Relaxed structures: Fm-3m MgO(100) on 6H SiC(10-10)

5 cells of MgO(100) on 1 of SiC(10-10), with [011] along [1-210]; the film is strained by +3.9% and +2.0% in the plane and −1.3% along its normal. The learned potential PET-MAD placed the film on the substrate, for up to three pairs of terminations. DFT then relaxed up to 6 Å on each side of the interface, with the rest of the substrate held and the rest of the film rigid, and the same atoms of each slab alone.

The interface (42 C, 45 Mg, 45 O and 42 Si atoms), relaxed in r2SCAN+rVV10:
174
Lattice="3.0743 0 0 0 15.0858 0 0 0 50.4" pbc="T T F"
Si 1.536 0.103 6.842
C 1.539 1.813 6.771
Si 0 2.552 7.414
C 0.001 14.342 7.425
Si 3.072 12.49 7.522
C 3.072 4.348 7.647
Si 1.535 5.103 8.26
C 1.536 11.892 8.393
C 1.534 6.904 8.515
Si 1.535 10.034 8.534
Si 3.071 7.5 9.232
Si 0.001 0.03 9.306
C 0.001 1.878 9.295
C 3.072 9.418 9.306
C 1.538 14.433 10.148
Si 1.538 2.534 10.151
C 1.538 4.403 10.176
Si 1.536 12.566 10.192
Si 0 5.029 11.035
C 3.074 6.921 11.08
Si 3.073 10.047 11.1
C 3.074 11.932 11.053
C 1.537 1.891 11.947
Si 1.536 7.52 11.94
C 1.536 9.431 11.949
Si 1.537 0.019 11.951
Si 0 2.519 12.833
C 0 4.405 12.833
Si 0 12.574 12.833
C 0 14.459 12.833
Si 1.537 5.031 13.72
C 1.537 6.916 13.72
Si 1.537 10.062 13.72
C 1.537 11.948 13.72
Si 0 0.004 14.608
C 0 1.895 14.608
Si 0 7.547 14.608
C 0 9.438 14.608
Si 1.537 2.519 15.495
C 1.537 4.405 15.495
Si 1.537 12.574 15.495
C 1.537 14.459 15.495
Si 0 5.031 16.383
C 0 6.916 16.383
Si 0 10.062 16.383
C 0 11.948 16.383
Si 1.537 0.004 17.27
C 1.537 1.895 17.27
Si 1.537 7.547 17.27
C 1.537 9.438 17.27
Si 0 2.519 18.157
C 0 4.405 18.157
Si 0 12.574 18.157
C 0 14.459 18.157
Si 1.537 5.031 19.045
C 1.537 6.916 19.045
Si 1.537 10.062 19.045
C 1.537 11.948 19.045
C 0 1.885 19.919
Si 0 7.554 19.945
C 0 9.434 19.924
Si 3.074 15.066 19.937
Si 1.537 2.507 20.772
C 1.537 4.39 20.834
C 1.537 14.47 20.809
Si 1.537 12.577 20.859
Si 0 5.018 21.702
Si 0 10.097 21.706
C 0 11.978 21.742
C 0.001 6.889 21.758
C 1.537 1.857 22.539
C 1.537 9.435 22.546
Si 1.538 7.571 22.63
Si 1.537 15.056 22.63
Si 0 2.349 23.389
C 0 14.502 23.419
C 0 4.262 23.554
Si 0 12.625 23.673
Si 1.537 5.011 24.232
Si 1.537 10.149 24.331
C 1.538 11.976 24.431
C 1.538 6.825 24.471
C 3.074 9.377 25.048
Si 0.001 7.62 25.247
Mg 1.542 12.448 26.766
O 0.003 7.285 26.885
Mg 1.545 9.724 27.031
Mg 1.542 0.181 27.05
O 0.005 1.682 27.076
Mg 1.542 3.055 27.123
O 0.005 4.545 27.056
Mg 1.541 5.919 27.146
O 0.005 13.87 27.059
O 0.007 10.987 27.221
O 1.543 9.169 29.016
O 1.542 6.167 29.123
Mg 0.005 7.721 29.09
Mg 0.005 13.75 29.116
O 1.543 0.202 29.167
Mg 0.005 1.631 29.169
O 1.542 3.179 29.175
Mg 0.005 4.622 29.199
Mg 0.006 10.897 29.175
O 1.543 12.307 29.232
Mg 1.543 0.159 31.224
O 0.005 1.69 31.234
Mg 1.542 3.163 31.239
O 0.005 4.7 31.226
Mg 1.542 6.208 31.211
O 0.005 7.713 31.178
Mg 1.543 9.231 31.184
O 0.006 10.71 31.21
Mg 1.543 12.284 31.236
O 0.006 13.769 31.246
O 1.543 0.172 33.288
Mg 0.006 1.681 33.288
O 1.543 3.189 33.288
Mg 0.006 4.698 33.288
O 1.543 6.207 33.288
Mg 0.006 7.715 33.288
O 1.543 9.224 33.288
Mg 0.006 10.732 33.288
O 1.543 12.241 33.288
Mg 0.006 13.749 33.288
Mg 1.543 0.172 35.352
O 0.006 1.681 35.352
Mg 1.543 3.189 35.352
O 0.006 4.698 35.352
Mg 1.543 6.207 35.352
O 0.006 7.715 35.352
Mg 1.543 9.224 35.352
O 0.006 10.732 35.352
Mg 1.543 12.241 35.352
O 0.006 13.749 35.352
O 1.543 0.172 37.416
Mg 0.006 1.681 37.416
O 1.543 3.189 37.416
Mg 0.006 4.698 37.416
O 1.543 6.207 37.416
Mg 0.006 7.715 37.416
O 1.543 9.224 37.416
Mg 0.006 10.732 37.416
O 1.543 12.241 37.416
Mg 0.006 13.749 37.416
Mg 1.539 0.172 39.484
O 0.004 1.68 39.469
Mg 1.539 3.189 39.484
O 0.004 4.697 39.469
Mg 1.539 6.206 39.484
O 0.004 7.714 39.469
Mg 1.539 9.223 39.484
O 0.004 10.732 39.469
Mg 1.539 12.241 39.484
O 0.004 13.749 39.469
O 1.54 0.171 41.532
Mg 0.004 1.681 41.55
O 1.54 3.188 41.532
Mg 0.004 4.699 41.55
O 1.54 6.206 41.532
Mg 0.004 7.716 41.55
O 1.54 9.223 41.532
Mg 0.004 10.733 41.55
O 1.54 12.24 41.532
Mg 0.004 13.75 41.55
Mg 1.541 0.172 43.605
O 0.004 1.68 43.629
Mg 1.541 3.189 43.605
O 0.004 4.697 43.629
Mg 1.541 6.206 43.605
O 0.004 7.715 43.629
Mg 1.541 9.223 43.605
O 0.004 10.732 43.629
Mg 1.541 12.241 43.605
O 0.004 13.749 43.629

The strained slab of Fm-3m MgO(100) alone (45 Mg and 45 O atoms), relaxed in r2SCAN+rVV10:
90
Lattice="3.0743 0 0 0 15.0858 0 0 0 30.24" pbc="T T F"
O 0.008 1.625 6.83
O 0.009 4.642 6.83
O 0.009 7.659 6.83
O 0.009 10.677 6.83
O 0.008 13.694 6.83
Mg 1.545 0.116 6.874
Mg 1.545 3.134 6.874
Mg 1.545 6.151 6.874
Mg 1.546 9.168 6.874
Mg 1.546 12.185 6.874
O 1.546 0.116 8.925
Mg 0.008 1.625 8.918
O 1.546 3.134 8.925
Mg 0.008 4.642 8.917
O 1.546 6.151 8.925
Mg 0.008 7.659 8.918
O 1.546 9.168 8.925
Mg 0.009 10.677 8.918
O 1.546 12.185 8.925
Mg 0.008 13.694 8.918
Mg 1.545 0.116 10.99
O 0.009 1.625 10.988
Mg 1.545 3.134 10.99
O 0.009 4.642 10.988
Mg 1.546 6.151 10.99
O 0.009 7.659 10.988
Mg 1.546 9.168 10.99
O 0.009 10.677 10.988
Mg 1.546 12.185 10.99
O 0.009 13.694 10.988
O 1.546 0.116 13.056
Mg 0.009 1.625 13.056
O 1.546 3.134 13.056
Mg 0.009 4.642 13.056
O 1.546 6.151 13.056
Mg 0.009 7.659 13.056
O 1.546 9.168 13.056
Mg 0.009 10.677 13.056
O 1.546 12.185 13.056
Mg 0.009 13.694 13.056
Mg 1.546 0.116 15.12
O 0.009 1.625 15.12
Mg 1.546 3.134 15.12
O 0.009 4.642 15.12
Mg 1.546 6.151 15.12
O 0.009 7.659 15.12
Mg 1.546 9.168 15.12
O 0.009 10.677 15.12
Mg 1.546 12.185 15.12
O 0.009 13.694 15.12
O 1.546 0.116 17.184
Mg 0.009 1.625 17.184
O 1.546 3.134 17.184
Mg 0.009 4.642 17.184
O 1.546 6.151 17.184
Mg 0.009 7.659 17.184
O 1.546 9.168 17.184
Mg 0.009 10.677 17.184
O 1.546 12.185 17.184
Mg 0.009 13.694 17.184
O 0.007 1.624 19.237
O 0.007 4.641 19.237
O 0.007 7.659 19.237
O 0.007 10.676 19.237
O 0.007 13.693 19.237
Mg 1.542 0.116 19.252
Mg 1.542 3.133 19.252
Mg 1.542 6.15 19.252
Mg 1.542 9.168 19.252
Mg 1.542 12.185 19.252
O 1.543 0.116 21.3
Mg 0.007 1.626 21.318
O 1.543 3.133 21.3
Mg 0.007 4.643 21.318
O 1.543 6.15 21.3
Mg 0.007 7.66 21.318
O 1.543 9.167 21.3
Mg 0.007 10.677 21.318
O 1.543 12.184 21.3
Mg 0.007 13.694 21.318
Mg 1.544 0.116 23.373
O 0.007 1.625 23.397
Mg 1.544 3.134 23.373
O 0.007 4.642 23.397
Mg 1.544 6.151 23.373
O 0.007 7.659 23.397
Mg 1.544 9.168 23.373
O 0.007 10.676 23.397
Mg 1.544 12.185 23.373
O 0.007 13.693 23.397

The interface (42 C, 45 Mg, 45 O and 42 Si atoms), relaxed in r2SCAN+rVV10:
174
Lattice="3.0743 0 0 0 15.0858 0 0 0 50.4" pbc="T T F"
Si 1.538 5.045 6.743
C 1.537 11.921 6.765
C 1.533 6.829 6.882
Si 1.532 10.199 7.011
Si 3.07 7.479 7.565
C 3.07 9.378 7.598
C 0.001 1.846 7.777
Si 3.073 0.132 7.903
Si 1.537 2.516 8.477
C 1.538 4.379 8.546
Si 1.536 12.536 8.474
C 1.537 14.413 8.505
Si 0.001 5.031 9.41
C 3.073 6.912 9.422
Si 3.073 10.065 9.438
C 3.074 11.944 9.415
Si 1.537 0.032 10.335
C 1.537 1.903 10.324
Si 1.535 7.527 10.292
C 1.536 9.428 10.295
Si 3.074 2.523 11.188
C 0.001 4.409 11.194
Si 3.074 12.567 11.186
C 3.074 14.45 11.184
Si 1.537 5.031 12.078
C 1.537 6.916 12.078
Si 1.537 10.062 12.078
C 1.537 11.948 12.078
Si 0 0.004 12.965
C 0 1.895 12.965
Si 0 7.547 12.965
C 0 9.438 12.965
Si 1.537 2.519 13.852
C 1.537 4.405 13.852
Si 1.537 12.574 13.852
C 1.537 14.459 13.852
Si 0 5.031 14.74
C 0 6.916 14.74
Si 0 10.062 14.74
C 0 11.948 14.74
Si 1.537 0.004 15.627
C 1.537 1.895 15.627
Si 1.537 7.547 15.627
C 1.537 9.438 15.627
Si 0 2.519 16.515
C 0 4.405 16.515
Si 0 12.574 16.515
C 0 14.459 16.515
Si 1.537 5.031 17.402
C 1.537 6.916 17.402
Si 1.537 10.062 17.402
C 1.537 11.948 17.402
Si 0 0.004 18.29
C 0 1.895 18.29
Si 0 7.547 18.29
C 0 9.438 18.29
Si 1.537 2.519 19.177
C 1.537 4.405 19.177
Si 1.537 12.574 19.177
C 1.537 14.459 19.177
C 0 11.942 20.047
Si 0 5.016 20.084
C 0 6.908 20.076
Si 0 10.058 20.068
Si 1.537 7.565 20.938
C 1.537 9.442 20.942
Si 1.538 0.008 20.957
C 1.537 1.896 20.96
Si 0 12.588 21.808
C 0.001 14.459 21.827
Si 0 2.509 21.871
C 0.001 4.397 21.856
C 1.537 11.926 22.667
Si 1.538 4.971 22.798
C 1.537 6.864 22.776
Si 1.536 10.05 22.775
Si 3.074 7.67 23.384
C 3.073 9.398 23.518
C 0 1.862 23.647
Si 0.001 15.065 23.65
Si 1.54 12.669 24.363
C 1.538 14.459 24.448
Si 1.537 2.462 24.544
C 1.541 4.299 24.49
O 1.538 2.078 26.169
Mg 1.547 0.154 26.71
Mg 1.549 4.027 26.809
O 0.014 8.153 27.126
Mg 1.552 9.635 27.118
O 0.012 5.255 27.158
Mg 1.551 6.742 27.151
O 0.015 11.084 27.195
Mg 1.552 12.508 27.188
O 0.011 14.048 27.159
O 1.551 3.558 29.041
O 1.55 0.637 29.078
Mg 0.014 2.084 29.171
Mg 0.013 5.128 29.157
O 1.551 6.634 29.214
Mg 0.014 8.144 29.206
O 1.551 9.62 29.227
Mg 0.014 11.118 29.227
O 1.551 12.639 29.225
Mg 0.013 14.166 29.154
Mg 1.551 0.582 31.225
O 0.013 2.099 31.223
Mg 1.551 3.601 31.224
O 0.014 5.08 31.226
Mg 1.551 6.625 31.248
Mg 1.551 12.651 31.249
O 0.013 14.191 31.233
O 0.014 8.118 31.271
Mg 1.551 9.63 31.267
O 0.014 11.143 31.274
O 1.551 0.583 33.312
Mg 0.014 2.091 33.312
O 1.551 3.6 33.312
Mg 0.014 5.108 33.312
O 1.551 6.617 33.312
Mg 0.014 8.126 33.312
O 1.551 9.634 33.312
Mg 0.014 11.143 33.312
O 1.551 12.651 33.312
Mg 0.014 14.16 33.312
Mg 1.551 0.583 35.377
O 0.014 2.091 35.377
Mg 1.551 3.6 35.377
O 0.014 5.108 35.377
Mg 1.551 6.617 35.377
O 0.014 8.126 35.377
Mg 1.551 9.634 35.377
O 0.014 11.143 35.377
Mg 1.551 12.651 35.377
O 0.014 14.16 35.377
O 1.551 0.583 37.441
Mg 0.014 2.091 37.441
O 1.551 3.6 37.441
Mg 0.014 5.108 37.441
O 1.551 6.617 37.441
Mg 0.014 8.126 37.441
O 1.551 9.634 37.441
Mg 0.014 11.143 37.441
O 1.551 12.651 37.441
Mg 0.014 14.16 37.441
Mg 1.547 0.582 39.508
O 0.012 2.09 39.494
Mg 1.547 3.599 39.508
O 0.012 5.108 39.494
Mg 1.547 6.617 39.508
O 0.012 8.125 39.494
Mg 1.547 9.634 39.508
O 0.012 11.142 39.494
Mg 1.547 12.651 39.508
O 0.012 14.159 39.494
O 1.548 0.582 41.557
Mg 0.012 2.092 41.574
O 1.548 3.599 41.557
Mg 0.012 5.109 41.574
O 1.548 6.616 41.557
Mg 0.012 8.126 41.574
O 1.548 9.633 41.557
Mg 0.012 11.143 41.574
O 1.548 12.65 41.557
Mg 0.012 14.161 41.574
Mg 1.549 0.583 43.63
Mg 1.549 3.6 43.63
Mg 1.549 6.617 43.63
Mg 1.549 9.634 43.63
Mg 1.549 12.651 43.63
O 0.012 2.091 43.653
O 0.012 5.108 43.653
O 0.012 8.125 43.653
O 0.012 11.142 43.653
O 0.012 14.159 43.653

The interface (42 C, 45 Mg, 45 O and 42 Si atoms), relaxed in r2SCAN+rVV10:
174
Lattice="3.0743 0 0 0 15.0858 0 0 0 50.4" pbc="T T F"
Si 3.066 12.787 6.549
C 1.531 11.799 7.124
Si 1.53 9.98 7.37
C 3.067 9.108 7.843
C 1.536 5.955 7.871
Si 0.001 0.016 8.078
C 3.073 1.814 8.076
Si 3.072 7.008 8.099
Si 1.535 2.582 8.681
C 1.535 4.7 8.792
C 1.538 14.396 8.905
Si 1.537 12.525 8.963
Si 3.074 9.995 9.84
C 0 11.881 9.804
Si 3.073 5.052 9.879
C 0.001 6.914 9.956
C 1.538 1.963 10.632
Si 1.538 0.061 10.677
C 1.537 9.413 10.693
Si 1.537 7.526 10.753
Si 0 2.513 11.558
C 0 4.388 11.613
Si 0 12.585 11.604
C 0.001 14.475 11.567
Si 1.537 5.031 12.487
C 1.537 6.916 12.487
Si 1.537 10.062 12.487
C 1.537 11.948 12.487
Si 0 0.004 13.375
C 0 1.895 13.375
Si 0 7.547 13.375
C 0 9.438 13.375
Si 1.537 2.519 14.262
C 1.537 4.405 14.262
Si 1.537 12.574 14.262
C 1.537 14.459 14.262
Si 0 5.031 15.149
C 0 6.916 15.149
Si 0 10.062 15.149
C 0 11.948 15.149
Si 1.537 0.004 16.037
C 1.537 1.895 16.037
Si 1.537 7.547 16.037
C 1.537 9.438 16.037
Si 0 2.519 16.924
C 0 4.405 16.924
Si 0 12.574 16.924
C 0 14.459 16.924
Si 1.537 5.031 17.812
C 1.537 6.916 17.812
Si 1.537 10.062 17.812
C 1.537 11.948 17.812
Si 0 0.004 18.699
C 0 1.895 18.699
Si 0 7.547 18.699
C 0 9.438 18.699
Si 1.537 2.519 19.587
C 1.537 4.405 19.587
Si 1.537 12.574 19.587
C 1.537 14.459 19.587
Si 0 5.06 20.45
C 0 6.929 20.471
Si 0 10.072 20.527
C 0 11.96 20.476
C 1.537 1.86 21.307
Si 1.537 7.555 21.383
C 1.537 9.435 21.404
Si 1.536 15.044 21.399
Si 0 2.53 22.103
C 0 4.386 22.2
Si 3.074 12.509 22.344
C 3.074 14.436 22.338
Si 1.537 4.957 23.093
C 1.537 6.81 23.124
C 1.537 11.794 23.057
Si 1.537 9.958 23.393
C 0 2.064 23.83
Si 0 7.425 24.026
Si 0 0.143 24.08
C 0 9.234 24.089
Si 1.537 2.34 24.71
C 1.537 0.29 25.039
C 1.537 4.334 24.993
Si 0 5.301 25.524
O 0 5.371 27.235
Mg 1.535 0.597 27.28
Mg 1.536 9.931 27.285
O 3.074 2.312 27.358
Mg 1.537 3.606 27.407
Mg 1.536 7.077 27.435
O 3.073 8.367 27.436
O 3.073 11.35 27.383
Mg 1.536 12.845 27.38
O 3.073 14.282 27.483
Mg 3.073 2.214 29.436
O 1.537 3.843 29.401
O 1.537 6.79 29.426
Mg 3.073 11.355 29.444
O 1.536 0.792 29.453
Mg 3.074 5.321 29.473
Mg 3.073 8.412 29.474
O 1.536 9.839 29.469
O 1.536 12.828 29.499
Mg 3.073 14.325 29.469
Mg 1.536 0.768 31.519
O 3.073 2.306 31.507
Mg 1.536 3.79 31.513
O 3.074 5.307 31.514
Mg 1.536 6.826 31.522
O 3.073 8.313 31.521
Mg 1.536 9.856 31.529
O 3.073 11.333 31.54
Mg 1.536 12.84 31.529
O 3.073 14.366 31.535
O 1.536 0.781 33.59
Mg 3.073 2.289 33.59
O 1.536 3.798 33.59
Mg 3.073 5.306 33.59
O 1.536 6.815 33.59
Mg 3.073 8.324 33.59
O 1.536 9.832 33.59
Mg 3.073 11.341 33.59
O 1.536 12.849 33.59
Mg 3.073 14.358 33.59
Mg 1.536 0.781 35.654
O 3.073 2.289 35.654
Mg 1.536 3.798 35.654
O 3.073 5.306 35.654
Mg 1.536 6.815 35.654
O 3.073 8.324 35.654
Mg 1.536 9.832 35.654
O 3.073 11.341 35.654
Mg 1.536 12.849 35.654
O 3.073 14.358 35.654
O 1.536 0.781 37.718
Mg 3.073 2.289 37.718
O 1.536 3.798 37.718
Mg 3.073 5.306 37.718
O 1.536 6.815 37.718
Mg 3.073 8.324 37.718
O 1.536 9.832 37.718
Mg 3.073 11.341 37.718
O 1.536 12.849 37.718
Mg 3.073 14.358 37.718
Mg 1.533 0.78 39.786
O 3.072 2.288 39.771
Mg 1.533 3.797 39.786
O 3.072 5.306 39.771
Mg 1.533 6.815 39.786
O 3.072 8.323 39.771
Mg 1.533 9.832 39.786
O 3.072 11.34 39.771
Mg 1.533 12.849 39.786
O 3.072 14.357 39.771
O 1.534 0.78 41.834
O 1.534 3.797 41.834
O 1.534 6.814 41.834
O 1.534 9.831 41.834
O 1.534 12.848 41.834
Mg 3.072 2.29 41.852
Mg 3.072 5.307 41.852
Mg 3.072 8.324 41.852
Mg 3.072 11.342 41.852
Mg 3.072 14.359 41.852
Mg 1.534 0.781 43.908
O 3.072 2.289 43.931
Mg 1.534 3.798 43.908
O 3.072 5.306 43.931
Mg 1.534 6.815 43.908
O 3.072 8.323 43.931
Mg 1.534 9.832 43.908
O 3.072 11.34 43.931
Mg 1.534 12.849 43.908
O 3.072 14.357 43.931
